Relaxed point defects in Ba2MgZn3As4 (P42/mcm)

Each is one defect in a periodic cell, named by the atoms that it adds and removes. Nearby atoms may have rearranged, and its site needn't be the most stable one. Unless it was free, the lattice is the bulk crystal's, which may come from another functional.

One As vacancy (As31Ba16Mg8Zn24, charge +3), loosely relaxed in r2SCAN+rVV10:
79
Lattice="11.7123 0 0 0 11.7123 0 0 0 13.5992" pbc="T T T"
Ba 7.338 7.346 0.007
As 1.446 4.37 1.847
As 4.339 1.473 1.888
As 10.247 1.49 1.872
As 7.325 4.333 1.886
As 4.339 7.342 1.872
As 10.241 7.363 1.906
As 1.459 10.249 1.885
As 7.358 10.26 1.891
Zn 3.052 3.094 3.162
Zn 11.556 3.076 3.19
Zn 3.104 11.494 3.174
Zn 8.767 5.85 3.349
Mg 11.711 0.015 3.369
Zn 8.754 2.905 3.416
Mg 5.817 5.825 3.399
Zn 2.9 5.896 3.424
Zn 2.905 8.733 3.414
Zn 5.866 8.776 3.356
Zn 8.809 8.818 3.38
Mg 5.891 0.008 3.454
Zn 8.794 0.013 3.453
Zn 5.89 2.902 3.465
Mg 11.711 5.881 3.458
Zn 0.008 8.792 3.478
As 4.271 4.273 4.931
As 10.299 4.257 4.943
As 7.364 7.333 4.902
As 4.308 10.252 4.936
As 7.362 1.473 4.986
As 1.497 7.331 4.981
As 10.314 10.311 4.976
Ba 7.353 4.405 6.81
Ba 4.393 7.343 6.819
Ba 10.205 7.344 6.827
Ba 7.347 10.203 6.818
Ba 4.484 1.448 6.93
Ba 1.451 4.484 6.93
Ba 1.478 10.121 6.943
Ba 10.135 1.468 6.959
As 1.477 1.474 8.533
As 7.329 1.498 8.723
As 4.372 4.372 8.662
As 10.192 4.403 8.672
As 1.477 7.343 8.717
As 7.338 7.353 8.665
As 4.383 10.215 8.663
As 10.198 10.208 8.697
Zn 11.701 2.927 10.144
Zn 2.93 11.705 10.147
Mg 0.011 -0.001 10.175
Zn 2.92 2.9 10.155
Zn 5.844 2.929 10.226
Zn 8.778 2.95 10.237
Zn 2.937 5.841 10.207
Mg 5.864 5.857 10.189
Zn 8.771 5.877 10.208
Mg 11.695 5.856 10.232
Zn 2.949 8.774 10.229
Zn 5.871 8.766 10.193
Zn 8.773 8.768 10.232
Zn 11.694 8.78 10.235
Mg 5.862 11.688 10.228
Zn 8.784 11.695 10.235
As 4.343 1.468 11.717
As 10.249 1.488 11.717
As 1.492 4.321 11.697
As 7.337 4.371 11.745
As 4.381 7.329 11.736
As 1.506 10.233 11.72
As 10.221 7.336 11.766
As 7.344 10.2 11.757
Ba 7.336 1.469 13.544
Ba 4.392 4.377 13.484
Ba 10.188 4.403 13.512
Ba 1.482 7.331 13.542
Ba 4.395 10.203 13.506
Ba 10.217 10.208 13.549
Ba 1.483 1.484 13.567

One As vacancy (As31Ba16Mg8Zn24, charge +1), relaxed in r2SCAN+rVV10:
79
Lattice="11.7123 0 0 0 11.7123 0 0 0 13.5992" pbc="T T T"
Ba 4.367 4.359 0.01
Ba 7.344 7.343 0.027
Ba 4.381 10.237 0
Ba 10.247 10.238 0.036
As 1.488 4.373 1.82
As 4.352 1.509 1.854
As 10.26 1.493 1.869
As 7.332 4.369 1.884
As 4.354 7.354 1.884
As 10.228 7.379 1.905
As 7.359 10.248 1.898
As 1.475 10.267 1.887
Zn 2.974 0.004 3.314
Zn 0.036 2.957 3.328
Mg 5.861 0.016 3.407
Zn 8.83 0.014 3.431
Zn 2.679 2.699 3.447
Zn 5.827 2.913 3.408
Zn 8.791 2.922 3.38
Zn 2.908 5.816 3.391
Mg 5.815 5.827 3.416
Zn 8.785 5.846 3.388
Mg 0.006 5.858 3.396
Zn 0.019 8.825 3.446
Zn 2.916 8.777 3.395
Zn 5.844 8.796 3.387
Zn 8.819 8.826 3.41
Mg 0.137 0.151 3.47
As 7.362 1.484 4.933
As 4.252 4.241 4.888
As 10.292 4.291 4.923
As 1.505 7.322 4.935
As 7.349 7.34 4.926
As 4.313 10.273 4.93
As 10.328 10.315 4.964
Ba 4.449 1.462 6.82
Ba 1.465 4.442 6.819
Ba 7.32 4.387 6.769
Ba 4.385 7.321 6.793
Ba 10.211 7.338 6.787
Ba 7.341 10.214 6.791
Ba 10.129 1.492 6.886
Ba 1.489 10.13 6.862
As 1.48 1.458 8.493
As 7.32 1.496 8.695
As 4.365 4.372 8.655
As 10.186 4.404 8.654
As 1.478 7.349 8.694
As 7.338 7.345 8.682
As 4.389 10.202 8.668
As 10.198 10.207 8.683
Zn 0.001 2.927 10.101
Zn 2.913 2.894 10.131
Zn 2.938 11.703 10.13
Zn 5.837 2.929 10.216
Zn 8.773 2.947 10.224
Zn 2.941 5.843 10.2
Mg 5.858 5.843 10.204
Zn 8.777 5.866 10.219
Mg 11.699 5.853 10.212
Zn 2.952 8.771 10.234
Zn 5.869 8.767 10.217
Zn 8.784 8.773 10.237
Zn 11.699 8.781 10.228
Mg 0.017 11.71 10.151
Mg 5.862 11.69 10.225
Zn 8.787 11.698 10.218
As 4.333 1.472 11.703
As 10.263 1.496 11.687
As 1.493 4.316 11.675
As 1.509 10.245 11.707
As 7.343 4.357 11.753
As 4.379 7.322 11.754
As 10.235 7.332 11.768
As 7.358 10.213 11.763
Ba 1.482 1.488 13.58
Ba 7.355 1.478 13.595
Ba 10.232 4.385 13.589
Ba 1.485 7.342 13.59

One Ba vacancy (As32Ba15Mg8Zn24, charge -2), loosely relaxed in r2SCAN+rVV10:
79
Lattice="11.7123 0 0 0 11.7123 0 0 0 13.5992" pbc="T T T"
Ba 4.182 10.422 0.001
As 7.333 4.378 1.839
As 4.354 7.358 1.845
As 4.384 1.5 1.904
As 10.179 1.504 1.903
As 1.484 4.41 1.903
As 10.228 7.368 1.855
As 1.481 10.204 1.898
As 7.342 10.251 1.852
Mg 0.008 0.024 3.367
Mg 5.864 0.004 3.42
Zn 8.774 0.013 3.423
Zn 0.002 2.937 3.385
Zn 2.92 2.928 3.366
Zn 5.879 2.918 3.408
Zn 8.745 2.931 3.393
Zn 2.91 5.881 3.415
Mg 5.841 5.854 3.366
Zn 8.783 5.853 3.366
Mg 11.702 5.881 3.419
Zn 0.009 8.786 3.422
Zn 2.911 8.755 3.391
Zn 5.852 8.79 3.369
Zn 8.792 8.804 3.367
Zn 2.927 11.71 3.392
As 1.5 1.482 4.925
As 4.383 4.369 4.929
As 10.217 4.362 4.929
As 7.353 7.335 4.903
As 4.377 10.199 4.929
As 10.235 10.224 4.937
As 7.344 1.476 4.979
As 1.487 7.34 4.98
Ba 4.366 1.489 6.789
Ba 10.242 1.492 6.794
Ba 1.487 4.364 6.787
Ba 7.331 4.38 6.784
Ba 4.382 7.33 6.792
Ba 10.221 7.339 6.794
Ba 1.489 10.239 6.782
Ba 7.34 10.219 6.781
As 7.34 1.485 8.61
As 1.474 7.344 8.61
As 1.487 1.499 8.661
As 4.371 4.381 8.662
As 10.198 4.38 8.658
As 7.337 7.352 8.69
As 4.368 10.216 8.659
As 10.225 10.234 8.653
Mg 0.027 0.008 10.223
Zn 2.941 0.001 10.2
Zn 8.788 0.008 10.172
Zn -0.001 2.927 10.19
Zn 2.928 2.917 10.229
Zn 5.882 2.911 10.178
Zn 8.755 2.912 10.198
Mg 5.856 5.84 10.228
Mg 0.004 5.865 10.171
Zn 2.92 5.877 10.179
Zn 8.792 5.852 10.226
Zn 2.933 8.744 10.193
Zn 0.015 8.774 10.172
Zn 5.854 8.782 10.231
Zn 8.807 8.791 10.227
Mg 5.883 11.702 10.174
As 4.409 1.484 11.686
As 10.207 1.483 11.689
As 1.5 4.385 11.684
As 7.359 4.352 11.746
As 10.253 7.341 11.739
As 1.51 10.18 11.683
As 7.368 10.227 11.736
As 4.376 7.333 11.751
Ba 7.345 1.503 13.593
Ba 4.176 4.161 13.591
Ba 10.418 4.185 13.585
Ba 7.35 7.343 13.592
Ba 1.494 7.354 13.591
Ba 10.408 10.401 13.59

One interstitial As atom (As33Ba16Mg8Zn24, charge +1), relaxed in r2SCAN+rVV10:
81
Lattice="11.7123 0 0 0 11.7123 0 0 0 13.5992" pbc="T T T"
As 4.345 1.478 1.81
As 1.476 4.387 1.808
As 7.327 4.373 1.826
As 10.209 7.341 1.831
As 4.37 7.351 1.834
As 1.457 10.197 1.836
As 7.347 10.231 1.828
As 10.227 1.49 1.859
Zn 3.139 3.174 3.222
Zn 8.762 2.93 3.349
Zn 5.842 2.951 3.348
Zn 11.689 2.971 3.335
Zn 3.013 11.555 3.299
Mg 5.837 11.692 3.338
Mg 0.012 0.005 3.394
Zn 8.795 5.839 3.372
Mg 11.695 5.848 3.357
Zn 2.939 5.886 3.375
Mg 5.881 5.883 3.372
Zn 2.925 8.752 3.358
Zn 5.891 8.776 3.369
Zn 8.819 8.808 3.365
Zn 11.688 8.777 3.382
Zn 8.774 11.708 3.379
As 1.784 1.59 4.594
As 7.237 1.497 4.842
As 10.229 4.329 4.9
As 4.426 4.427 4.942
As 1.481 7.296 4.88
As 7.398 7.347 4.892
As 4.403 10.165 4.904
As 10.241 10.246 4.927
As 0.865 1.245 6.788
Ba 4.427 1.458 6.78
Ba 9.67 1.506 6.758
Ba 1.425 4.429 6.772
Ba 7.314 4.458 6.772
Ba 4.387 7.319 6.782
Ba 10.202 7.337 6.782
Ba 1.516 9.94 6.771
Ba 7.311 10.153 6.769
As 4.413 4.447 8.612
As 4.382 10.19 8.65
As 10.229 10.268 8.623
As 7.231 1.513 8.71
As 10.211 4.345 8.651
As 1.465 7.314 8.669
As 7.381 7.367 8.659
As 1.769 1.622 8.974
Mg 0.02 0.001 10.161
Zn 5.845 2.95 10.212
Zn 8.766 2.922 10.203
Zn 11.674 2.974 10.221
Zn 8.802 5.846 10.176
Mg 11.702 5.847 10.192
Zn 2.941 5.894 10.17
Mg 5.891 5.878 10.184
Zn 2.923 8.757 10.202
Zn 5.88 8.775 10.179
Zn 8.819 8.814 10.185
Zn 11.689 8.781 10.168
Mg 5.844 11.69 10.218
Zn 8.782 11.71 10.169
Zn 3.158 3.176 10.342
Zn 3.013 11.571 10.251
As 10.234 1.473 11.701
As 1.492 4.388 11.742
As 7.347 4.359 11.725
As 4.384 7.337 11.719
As 10.227 7.334 11.719
As 1.471 10.194 11.717
As 7.359 10.216 11.721
As 4.351 1.466 11.752
Ba 1.473 1.486 13.571
Ba 7.354 1.474 13.577
Ba 4.405 4.403 13.577
Ba 10.217 4.366 13.575
Ba 1.486 7.336 13.575
Ba 7.35 7.352 13.573
Ba 4.372 10.207 13.572
Ba 10.234 10.234 13.576

One interstitial As atom (As33Ba16Mg8Zn24, charge +3), loosely relaxed in r2SCAN+rVV10:
81
Lattice="11.7123 0 0 0 11.7123 0 0 0 13.5992" pbc="T T T"
As 7.294 4.335 1.839
As 4.321 7.3 1.835
As 10.26 7.317 1.845
As 7.305 10.266 1.837
As 10.2 1.508 1.851
As 1.505 10.219 1.865
As 4.334 1.566 1.985
As 1.549 4.325 1.98
As 1.855 1.808 2.356
Zn 5.868 8.756 3.347
Zn 8.696 2.923 3.372
Mg 5.885 5.891 3.366
Zn 8.759 5.855 3.359
Zn 2.928 8.689 3.375
Zn 8.799 8.792 3.369
Zn 11.71 8.757 3.406
Zn 8.752 11.698 3.398
Mg 11.648 11.66 3.362
Zn 5.951 3.008 3.549
Zn 11.383 2.985 3.502
Zn 2.993 5.944 3.529
Mg 11.676 5.862 3.48
Mg 5.858 11.672 3.476
Zn 2.969 11.367 3.562
Zn 3.277 3.287 3.682
As 1.561 1.539 4.873
As 7.374 7.357 4.887
As 10.239 10.219 4.926
As 7.347 1.463 4.957
As 10.143 4.398 4.987
As 1.489 7.329 4.962
As 4.43 10.11 4.991
As 4.546 4.526 5.155
Ba 10.17 1.48 6.839
Ba 10.188 7.351 6.804
Ba 1.47 10.165 6.837
Ba 7.356 10.194 6.802
Ba 4.438 1.462 6.89
Ba 1.461 4.446 6.884
Ba 7.376 4.41 6.903
Ba 4.411 7.369 6.911
As 1.474 1.486 8.568
As 10.175 10.194 8.61
As 7.322 1.496 8.659
As 4.355 4.381 8.704
As 10.203 4.396 8.651
As 1.474 7.344 8.662
As 7.326 7.347 8.677
As 4.372 10.224 8.651
Zn 11.675 2.938 10.092
Zn 11.663 8.756 10.143
Zn 2.939 11.683 10.107
Zn 8.756 11.671 10.138
Mg 11.675 11.667 10.068
Zn 2.931 2.93 10.158
Zn 5.865 2.926 10.2
Zn 8.754 2.95 10.174
Zn 2.921 5.877 10.203
Mg 5.859 5.86 10.228
Zn 8.777 5.871 10.202
Mg 11.692 5.864 10.19
Zn 2.948 8.758 10.178
Zn 5.857 8.778 10.203
Zn 8.774 8.774 10.212
Mg 5.865 11.69 10.19
As 10.194 1.458 11.622
As 1.467 10.184 11.633
As 4.362 1.461 11.703
As 1.47 4.352 11.694
As 7.355 4.36 11.738
As 4.369 7.347 11.743
As 10.22 7.338 11.733
As 7.349 10.209 11.727
Ba 1.357 1.385 13.011
Ba 7.363 1.475 13.493
Ba 4.371 4.375 13.508
Ba 10.21 4.364 13.547
Ba 1.47 7.363 13.502
Ba 7.333 7.333 13.59
Ba 4.369 10.207 13.558
Ba 10.206 10.208 13.572

One interstitial As atom (As33Ba16Mg8Zn24, charge -1), loosely relaxed in r2SCAN+rVV10:
81
Lattice="11.7123 0 0 0 11.7123 0 0 0 13.5992" pbc="T T T"
Ba 7.355 1.443 0.075
Ba 7.334 7.307 0.091
Ba 4.384 10.184 0.071
Ba 10.224 10.205 0.096
As 2.355 5.274 1.728
As 4.332 1.485 1.841
As 0.644 3.468 1.753
As 10.241 7.29 1.84
As 7.334 4.346 1.854
As 1.478 10.199 1.854
As 7.328 10.213 1.91
As 10.118 1.403 1.969
As 4.437 7.436 1.956
Zn 2.791 2.966 3.184
Mg 0.138 5.7 3.234
Zn 2.901 0.005 3.383
Mg 5.817 0.004 3.411
Zn 5.805 2.916 3.368
Zn 8.731 2.919 3.437
Mg 5.864 5.82 3.405
Zn 8.825 5.817 3.369
Zn 0.006 8.709 3.362
Zn 8.807 8.725 3.401
Zn 2.913 8.792 3.431
Zn 5.9 8.798 3.449
Zn 8.742 11.642 3.443
Mg 0.001 11.659 3.412
Zn 11.489 2.735 3.841
Zn 3.085 6.032 3.835
As 10.251 10.133 4.948
As 1.526 1.387 5.026
As 7.299 1.471 4.963
As 4.401 4.271 4.996
As 10.159 4.423 5.023
As 7.391 7.275 4.951
As 1.406 7.377 5.022
As 4.352 10.233 4.964
Ba 7.338 10.192 6.717
Ba 4.376 1.439 6.838
Ba 10.2 1.436 6.813
Ba 1.488 4.33 6.789
Ba 7.319 4.347 6.814
Ba 4.384 7.333 6.812
Ba 10.231 7.298 6.812
Ba 1.472 10.208 6.824
As 7.365 1.431 8.667
As 1.47 1.493 8.675
As 10.255 4.301 8.691
As 4.34 4.351 8.677
As 1.514 7.276 8.69
As 7.325 7.345 8.65
As 4.394 10.172 8.66
As 10.186 10.21 8.652
Zn 5.868 2.877 10.139
Zn 8.795 5.826 10.131
Zn 11.698 8.746 10.129
Zn 2.953 11.682 10.126
Zn 8.821 2.839 10.201
Zn 2.922 2.907 10.23
Mg 0.02 5.798 10.204
Zn 2.93 5.798 10.244
Mg 5.861 5.835 10.171
Zn 2.982 8.715 10.182
Zn 5.867 8.741 10.23
Zn 8.757 8.767 10.202
Mg 5.896 11.64 10.189
Zn 8.791 11.661 10.234
Mg 11.698 11.682 10.164
Zn 0.023 2.893 10.255
As 7.361 4.312 11.646
As 1.519 10.188 11.624
As 4.418 1.411 11.684
As 10.207 7.325 11.681
As 10.236 1.406 11.775
As 1.498 4.324 11.798
As 4.411 7.3 11.766
As 7.356 10.176 11.775
Ba 1.562 1.279 13.37
Ba 4.525 4.27 13.386
Ba 10.115 4.392 13.403
Ba 1.419 7.45 13.357

One interstitial Ba atom (As32Ba17Mg8Zn24, charge +2), loosely relaxed in r2SCAN+rVV10:
81
Lattice="11.7123 0 0 0 11.7123 0 0 0 13.5992" pbc="T T T"
Ba 7.331 1.444 0.026
Ba 10.201 4.357 0.017
Ba 1.45 7.333 0.02
Ba 7.33 7.338 0.015
Ba 4.353 10.205 0.015
Ba 10.208 10.211 0.014
Ba 4.005 4.084 1.407
As 7.223 4.308 1.818
As 7.26 10.181 1.85
As 10.169 1.466 1.901
As 4.271 7.277 1.867
As 10.16 7.284 1.853
As 1.432 10.189 1.89
As 4.201 1.241 2.127
As 1.189 4.237 2.162
Zn 8.716 2.901 3.371
Zn 8.695 5.797 3.364
Zn 2.871 8.745 3.398
Zn 5.802 8.718 3.393
Zn 8.734 8.743 3.362
Zn 11.641 8.759 3.374
Zn 8.743 11.646 3.37
Mg 11.644 11.657 3.412
Zn 5.89 2.762 3.546
Mg 5.826 5.845 3.461
Mg 5.83 11.564 3.519
Zn 2.731 5.912 3.584
Mg 11.528 5.862 3.552
Zn 2.819 11.503 3.623
Zn 2.635 2.647 3.687
Zn 11.488 2.827 3.652
As 4.277 4.279 4.877
As 7.312 7.286 4.908
As 10.162 10.156 4.911
As 7.36 1.408 4.96
As 10.04 4.343 5.03
As 1.395 7.373 4.995
As 4.354 10.064 5.024
As 1.325 1.298 5.15
Ba 7.359 10.24 6.738
Ba 4.345 1.452 6.817
Ba 7.319 4.345 6.782
Ba 1.465 4.355 6.82
Ba 4.346 7.326 6.799
Ba 10.23 7.363 6.773
Ba 10.208 1.433 6.856
Ba 1.442 10.206 6.87
As 7.459 7.489 8.469
As 7.412 1.433 8.621
As 10.365 4.372 8.613
As 4.365 10.343 8.607
As 1.483 1.507 8.734
As 4.381 4.383 8.721
As 1.44 7.4 8.654
As 10.254 10.258 8.704
Mg 6.058 6.042 9.895
Zn 6.051 2.887 10.013
Zn 2.91 6.033 10.047
Zn 8.938 5.972 9.983
Zn 5.964 8.92 10.005
Zn 8.962 2.871 10.09
Zn 2.902 8.934 10.115
Zn 2.96 0.014 10.238
Mg 5.892 0.018 10.207
Zn 8.828 -0.001 10.245
Zn 2.875 2.878 10.21
Mg 0.045 5.865 10.241
Zn 8.817 8.814 10.212
Mg 0.019 0.005 10.268
Zn 0.028 2.949 10.27
Zn 0.004 8.812 10.252
As 7.593 4.442 11.439
As 4.473 7.545 11.479
As 10.235 7.343 11.728
As 7.366 10.224 11.727
As 4.436 1.52 11.756
As 10.245 1.496 11.792
As 1.562 4.409 11.805
As 1.523 10.226 11.785
Ba 4.721 4.642 12.21
Ba 1.446 1.444 13.586

One interstitial Mg atom (As32Ba16Mg9Zn24, charge +2), loosely relaxed in r2SCAN+rVV10:
81
Lattice="11.7123 0 0 0 11.7123 0 0 0 13.5992" pbc="T T T"
Ba 4.35 4.35 0.006
Ba 10.246 10.248 0.001
As 7.337 4.364 1.835
As 10.223 7.341 1.827
As 4.336 7.351 1.845
As 7.329 10.241 1.827
As 4.224 1.484 1.93
As 10.355 1.49 1.922
As 1.469 4.245 1.946
As 1.47 10.392 1.9
Mg 1.528 1.542 2.231
Zn 8.761 8.761 3.347
Zn 5.882 2.967 3.415
Zn 8.794 2.972 3.372
Zn 2.96 5.879 3.437
Mg 5.871 5.88 3.369
Zn 8.767 5.874 3.381
Mg 11.691 5.871 3.401
Zn 2.958 8.805 3.369
Zn 5.876 8.775 3.376
Zn 11.67 8.777 3.381
Mg 5.858 11.704 3.392
Zn 8.764 11.666 3.401
Zn 11.56 3.023 3.638
Zn 3.099 3.096 3.615
Zn 3.013 11.563 3.632
Mg 11.597 11.61 3.623
As 7.371 1.499 4.87
As 7.352 7.339 4.908
As 1.505 7.375 4.87
As 1.505 1.489 4.991
As 4.469 4.44 5.025
As 10.17 4.448 5.007
As 10.16 10.132 4.989
As 4.455 10.161 4.994
Ba 4.408 1.48 6.837
Ba 10.197 1.495 6.842
Ba 1.48 4.408 6.829
Ba 7.345 4.403 6.831
Ba 4.402 7.344 6.828
Ba 10.199 7.328 6.828
Ba 1.494 10.196 6.832
Ba 7.329 10.2 6.807
As 7.332 1.487 8.612
As 1.473 7.337 8.611
As 10.189 10.209 8.62
As 1.493 1.51 8.705
As 4.382 4.401 8.653
As 10.201 4.383 8.669
As 7.334 7.351 8.696
As 4.374 10.208 8.66
Zn 11.662 2.961 10.138
Zn 11.683 8.751 10.138
Zn 2.966 11.665 10.125
Zn 8.758 11.685 10.144
Mg 11.667 11.658 10.114
Zn 5.897 2.932 10.157
Zn 8.747 2.928 10.177
Zn 2.994 2.992 10.157
Zn 2.938 5.896 10.161
Mg 5.861 5.852 10.234
Zn 8.783 5.858 10.232
Mg 11.707 5.873 10.177
Zn 2.94 8.737 10.17
Zn 5.856 8.776 10.231
Zn 8.784 8.781 10.231
Mg 5.885 11.693 10.169
As 4.433 1.49 11.683
As 10.177 1.457 11.67
As 7.356 4.34 11.741
As 1.51 4.416 11.692
As 4.358 7.335 11.746
As 10.248 7.341 11.733
As 1.479 10.157 11.657
As 7.359 10.231 11.731
Ba 1.469 1.448 12.834
Ba 7.348 1.467 13.583
Ba 10.256 4.346 13.585
Ba 1.473 7.343 13.583
Ba 7.342 7.342 13.559
Ba 4.353 10.248 13.584

One interstitial Zn atom (As32Ba16Mg8Zn25, charge +2), loosely relaxed in r2SCAN+rVV10:
81
Lattice="11.7123 0 0 0 11.7123 0 0 0 13.5992" pbc="T T T"
As 7.309 4.367 1.846
As 10.235 7.338 1.828
As 7.309 10.233 1.839
As 4.279 1.507 1.949
As 10.217 1.498 1.87
As 1.504 4.227 1.936
As 4.308 7.333 1.851
As 1.496 10.372 1.854
Zn 1.785 1.679 2.399
Zn 8.744 2.948 3.38
Mg 11.698 5.848 3.392
Mg 5.874 5.896 3.376
Zn 8.773 5.865 3.379
Zn 2.938 8.795 3.37
Zn 5.863 8.773 3.374
Zn 8.783 8.783 3.361
Zn 11.692 8.8 3.359
Mg 5.849 11.689 3.421
Zn 8.756 11.69 3.393
Zn 5.897 2.983 3.469
Zn 11.526 2.966 3.498
Zn 2.979 5.904 3.487
Mg 11.629 11.687 3.461
Zn 2.99 11.524 3.608
Zn 3.183 3.191 3.662
As 7.34 1.482 4.914
As 1.484 7.365 4.879
As 7.368 7.354 4.899
As 10.216 10.192 4.939
As 1.516 1.503 4.966
As 10.189 4.402 4.966
As 4.435 10.144 4.996
As 4.507 4.49 5.096
Ba 10.201 1.49 6.82
Ba 1.468 4.413 6.846
Ba 10.205 7.335 6.797
Ba 1.485 10.199 6.825
Ba 7.343 10.206 6.8
Ba 4.414 1.471 6.867
Ba 7.373 4.4 6.86
Ba 4.403 7.363 6.877
As 7.327 1.489 8.635
As 1.475 7.331 8.628
As 10.187 10.204 8.612
As 1.482 1.504 8.664
As 4.364 4.377 8.687
As 10.21 4.376 8.658
As 7.331 7.345 8.676
As 4.37 10.217 8.662
Zn 11.672 2.943 10.144
Zn 11.677 8.751 10.133
Zn 2.947 11.679 10.133
Zn 8.758 11.679 10.14
Mg 11.672 11.667 10.106
Zn 5.876 2.919 10.186
Zn 8.755 2.928 10.176
Zn 2.955 2.954 10.191
Mg 5.862 5.848 10.226
Zn 2.931 5.875 10.183
Zn 8.784 5.851 10.202
Mg 11.704 5.859 10.18
Zn 2.938 8.745 10.17
Zn 5.858 8.77 10.212
Zn 8.781 8.773 10.207
Mg 5.872 11.693 10.184
As 4.394 1.468 11.715
As 10.181 1.451 11.663
As 7.357 4.344 11.738
As 1.487 4.387 11.716
As 4.363 7.332 11.742
As 10.23 7.333 11.721
As 1.47 10.165 11.65
As 7.356 10.213 11.724
Ba 1.422 1.424 12.996
Ba 1.469 7.342 13.548
Ba 7.336 1.471 13.566
Ba 4.341 4.349 13.58
Ba 10.232 4.345 13.576
Ba 7.332 7.333 13.569
Ba 4.367 10.225 13.569
Ba 10.207 10.229 13.584

One interstitial Zn atom (As32Ba16Mg8Zn25, charge +1, atomic moments summing to 0.5 μB), loosely relaxed in r2SCAN+rVV10:
81
Lattice="11.7123 0 0 0 11.7123 0 0 0 13.5992" pbc="T T T"
Ba 10.209 10.21 0.001
As 10.165 1.489 1.842
As 10.228 7.326 1.845
As 1.485 10.209 1.845
As 7.308 10.235 1.846
As 1.533 4.336 1.949
As 7.315 4.367 1.853
As 4.349 7.328 1.858
As 4.336 1.541 1.958
Zn 1.826 1.775 2.328
Zn 8.737 2.923 3.376
Zn 11.541 2.953 3.447
Mg 5.886 5.89 3.385
Zn 8.778 5.858 3.368
Mg 11.706 5.859 3.422
Zn 2.923 8.743 3.378
Zn 0.002 8.771 3.371
Zn 5.866 8.775 3.372
Zn 8.789 8.787 3.368
Mg 5.853 11.705 3.429
Zn 8.757 11.701 3.383
Mg 11.687 11.706 3.351
Zn 5.912 2.969 3.476
Zn 2.966 5.907 3.474
Zn 2.955 11.517 3.507
Zn 3.176 3.189 3.711
As 1.53 1.502 4.939
As 10.194 4.377 4.95
As 1.492 7.342 4.946
As 7.38 7.354 4.912
As 10.247 10.221 4.902
As 7.357 1.471 4.95
As 4.41 10.16 4.966
As 4.528 4.496 5.105
Ba 10.221 1.476 6.796
Ba 1.475 4.409 6.847
Ba 10.213 7.353 6.785
Ba 1.473 10.214 6.796
Ba 7.354 10.215 6.782
Ba 4.402 1.481 6.859
Ba 7.373 4.393 6.853
Ba 4.395 7.364 6.866
As 7.319 1.492 8.639
As 1.472 7.341 8.642
As 10.184 10.204 8.614
As 1.481 1.503 8.656
As 4.357 4.382 8.691
As 10.204 4.388 8.656
As 7.327 7.35 8.682
As 4.363 10.225 8.66
Zn 11.674 2.939 10.141
Zn 11.673 8.754 10.144
Zn 2.933 11.685 10.15
Zn 8.752 11.68 10.138
Mg 11.676 11.671 10.11
Zn 2.946 2.947 10.195
Zn 5.866 2.922 10.193
Zn 8.749 2.935 10.173
Zn 2.922 5.877 10.196
Mg 5.856 5.852 10.23
Zn 8.776 5.858 10.214
Mg 11.7 5.862 10.189
Zn 2.935 8.752 10.181
Zn 5.848 8.776 10.218
Zn 8.776 8.776 10.217
Mg 5.864 11.697 10.191
As 4.382 1.466 11.719
As 10.17 1.454 11.652
As 7.351 4.346 11.745
As 1.477 4.375 11.713
As 10.225 7.334 11.732
As 1.462 10.16 11.66
As 7.347 10.213 11.731
As 4.36 7.338 11.751
Ba 1.378 1.393 13.014
Ba 7.316 1.472 13.576
Ba 4.339 4.334 13.598
Ba 10.23 4.353 13.589
Ba 1.469 7.322 13.582
Ba 7.336 7.331 13.587
Ba 4.35 10.235 13.595

As in place of one Ba atom (As33Ba15Mg8Zn24, charge -1), loosely relaxed in r2SCAN+rVV10:
80
Lattice="11.7123 0 0 0 11.7123 0 0 0 13.5992" pbc="T T T"
As 0.004 1.499 0.006
Ba 7.303 1.485 0.003
Ba 4.14 4.149 -0.001
Ba 1.522 7.341 0.002
Ba 7.292 7.332 0.002
Ba 10.353 10.207 0.003
Ba 4.151 10.422 0.007
As 7.311 4.401 1.816
As 7.317 10.196 1.843
As 4.389 1.487 1.898
As 10.163 1.506 1.918
As 1.48 4.394 1.916
As 4.349 7.345 1.867
As 10.243 7.35 1.876
As 1.493 10.17 1.918
Zn 2.933 2.923 3.361
Zn 5.875 2.91 3.387
Zn 0.037 2.956 3.435
Zn 8.733 3.088 3.388
Mg 0.019 5.882 3.431
Zn 2.911 5.863 3.419
Mg 5.842 5.853 3.383
Zn 8.787 5.876 3.369
Zn 2.921 8.747 3.418
Zn 0.045 8.762 3.443
Zn 5.838 8.773 3.394
Zn 8.796 8.763 3.374
Zn 8.762 11.554 3.402
Mg 0.038 11.71 3.377
Zn 2.943 11.692 3.389
Mg 5.873 11.708 3.402
As 1.518 1.472 4.927
As 7.466 1.468 4.879
As 4.411 4.337 4.935
As 10.236 4.374 4.943
As 7.367 7.326 4.923
As 4.408 10.217 4.948
As 10.262 10.209 4.937
As 1.514 7.324 5.008
Ba 4.399 1.472 6.803
Ba 10.28 1.482 6.801
Ba 1.525 4.36 6.794
Ba 7.342 4.379 6.792
Ba 4.39 7.33 6.805
Ba 10.258 7.332 6.804
Ba 1.52 10.225 6.798
Ba 7.363 10.202 6.793
As 10.231 4.39 8.649
As 1.511 7.331 8.601
As 1.505 1.487 8.673
As 7.483 1.475 8.714
As 4.399 4.349 8.661
As 7.35 7.345 8.678
As 4.395 10.232 8.655
As 10.256 10.214 8.664
Zn 2.943 2.91 10.244
Zn 5.886 2.901 10.197
Zn 0.039 2.957 10.155
Zn 8.745 3.085 10.203
Zn 2.926 5.849 10.186
Mg 5.854 5.842 10.216
Mg 0.035 5.872 10.168
Zn 8.8 5.879 10.218
Zn 2.937 8.742 10.187
Zn 0.052 8.756 10.163
Zn 5.841 8.764 10.214
Zn 8.806 8.758 10.226
Zn 8.776 11.55 10.202
Mg 0.049 11.702 10.223
Zn 2.954 11.696 10.218
Mg 5.896 11.696 10.192
As 4.423 1.471 11.696
As 10.177 1.498 11.685
As 1.496 4.371 11.687
As 4.369 7.321 11.74
As 10.267 7.336 11.724
As 1.513 10.164 11.684
As 7.335 4.384 11.773
As 7.34 10.179 11.757
Ba 10.341 4.408 13.594
